Relaxed structures: YPbPSe

One point defect at a time was put into YPbPSe: P-on-Se antisite; Y interstitial. The perfect cell has 32 atoms. Its lattice was held, and the atoms relaxed.

A neutral P-on-Se antisite in YPbPSe (P4/mmm), 32-atom cell, relaxed in PBE (VASP):
{"group": "I4/mmm", "cell": {"a": 11.837, "c": 11.925}, "sites": [["P", "2b", 0, 0, 0.5], ["P", "16n", 0, 0.2505, 0.2499], ["Pb", "8i", 0, 0.2505, 0], ["Pb", "8j", 0, 0.2399, 0.5], ["Se", "2a", 0, 0, 0], ["Se", "4c", 0, 0.5, 0], ["Se", "8h", 0.2496, 0.2496, 0], ["Y", "4d", 0, 0.5, 0.25], ["Y", "4e", 0, 0, 0.2583], ["Y", "8f", 0.25, 0.25, 0.25]]}

A neutral Y interstitial in YPbPSe (P4/mmm), 32-atom cell, relaxed in PBE (VASP):
{"group": "Fmm2", "cell": {"a": 16.741, "b": 16.741, "c": 11.925}, "sites": [["P", "8d", 0.1256, 0, 0.1258], ["P", "8d", 0.1273, 0, 0.6071], ["P", "16e", 0.1281, 0.2438, 0.6335], ["Pb", "8d", 0.122, 0, 0.3589], ["Pb", "8d", 0.1375, 0, 0.827], ["Pb", "16e", 0.13, 0.2489, 0.3924], ["Se", "8c", 0, 0.1266, 0.3821], ["Se", "8c", 0, 0.1375, 0.8737], ["Se", "16e", 0.2499, 0.123, 0.876], ["Y", "4a", 0, 0, 0.9899], ["Y", "8c", 0, 0.1203, 0.6269], ["Y", "8c", 0, 0.1541, 0.1481], ["Y", "16e", 0.2494, 0.1254, 0.1258]]}
